Relaxed structures from a DFT study of the aqueous oxidation of the Si-Si bond of Si(OH)3-SiH3 (a cluster model of silicon) by H2O2 with F⁻; 3 further explicit waters, its parts already together, multistep oxidation

They can include metastable forms and fragments. Learned potentials proposed many of the starting structures.

The reactants' complex (1 F, 14 H, 8 O and 2 Si atoms, charge -1, singlet), relaxed in B3LYP-D4 in a continuum of water:
25
pbc="F F F"
O -0.248 -2.525 -0.06
Si 0.247 -1.21 -0.9
O 1.014 -0.174 0.131
O -1.072 -0.478 -1.557
Si 1.732 -1.955 -2.551
O 0.853 -0.163 2.808
O -0.533 0.183 3.002
F 0.848 2.319 -0.173
O -0.816 2.14 -2.139
O -1.93 -1.917 1.944
O -0.645 2.592 1.915
H -0.895 -2.36 0.682
H 0.979 0.83 -0.025
H -1.002 0.475 -1.839
H 2.208 -0.801 -3.364
H 2.926 -2.614 -1.955
H 1.085 -2.926 -3.475
H 0.924 -0.256 1.816
H -0.595 1.117 2.627
H -0.35 2.307 -2.972
H -0.145 2.311 -1.418
H -2.777 -1.607 1.589
H -1.499 -1.111 2.323
H -0.259 3.278 2.481
H -0.052 2.544 1.11

The products' complex (1 F, 14 H, 8 O and 2 Si atoms, charge -1, singlet), relaxed in B3LYP-D4 in a continuum of water:
25
pbc="F F F"
O -0.541 0.449 -1.404
Si -0.877 0.989 0.096
O -2.125 0.199 0.798
O 0.428 0.857 1.081
Si -2.106 3.699 -0.895
O 2.097 -2.132 -0.387
O -1.311 2.554 -0.023
F -0.189 -2.061 -1.547
O -1.467 -2.435 0.735
O 0.907 -1.769 2.132
O 2.786 0.497 -0.139
H -0.391 -0.544 -1.511
H -2.006 -0.788 0.843
H 1.326 0.828 0.648
H -1.994 4.984 -0.168
H -1.496 3.831 -2.24
H -3.536 3.331 -1.04
H 1.232 -2.159 -0.899
H 2.656 -0.477 -0.269
H 2.66 -2.826 -0.758
H 0.701 -0.827 1.956
H 1.44 -2.022 1.346
H -0.704 -2.359 1.35
H 3.548 0.576 0.454
H -1.037 -2.395 -0.16

An intermediate (1 F, 14 H, 8 O and 2 Si atoms, charge -1, singlet), relaxed in B3LYP-D4 in a continuum of water:
25
pbc="F F F"
O -0.723 2.72 1.287
Si -0.344 1.022 1.176
O 0.363 1.004 2.706
O 0.806 1.179 -0.093
Si -2.6 0.627 0.563
O 0.929 -1.453 1.729
O -0.226 -0.827 1.072
F 1.829 -2.8 -1.81
O 2.762 -0.763 -0.165
O -0.219 0.412 -2.56
O -0.355 -1.992 -1.326
H -0.107 3.237 1.828
H 0.765 0.137 2.894
H 1.059 2.103 -0.245
H -3.461 0.702 1.783
H -2.912 -0.681 -0.079
H -3.112 1.679 -0.364
H 1.669 -1.291 1.083
H -0.334 -1.61 -0.399
H 2.141 -0.013 -0.314
H 2.547 -1.424 -0.853
H -1.038 0.909 -2.708
H 0.149 0.768 -1.717
H -0.434 -1.182 -1.895
H 0.846 -2.465 -1.594

An intermediate (1 F, 14 H, 8 O and 2 Si atoms, charge -1, singlet), relaxed in B3LYP-D4 in a continuum of water:
25
pbc="F F F"
O 1.355 0.016 -1.006
Si 1.126 -0.147 0.67
O 1.072 -1.866 0.582
O -0.604 0.002 1.003
Si 2.62 -0.333 2.502
O 0.883 2.525 -0.102
O 1.369 1.609 0.947
F -1.62 2.117 0.551
O -0.831 -0.919 -2.369
O -2.442 1.413 -1.949
O -2.109 -1.812 -0.131
H 1.35 0.956 -1.262
H 0.672 -2.242 -0.218
H -1.206 -0.734 0.653
H 2.282 -1.492 3.377
H 2.734 0.854 3.393
H 3.995 -0.596 1.98
H -0.092 2.554 0.091
H 0.037 -0.639 -1.984
H -0.629 -1.376 -3.199
H -1.096 0.952 0.845
H -2.165 1.685 -1.046
H -1.902 0.621 -2.146
H -3.038 -1.534 -0.146
H -1.762 -1.616 -1.036
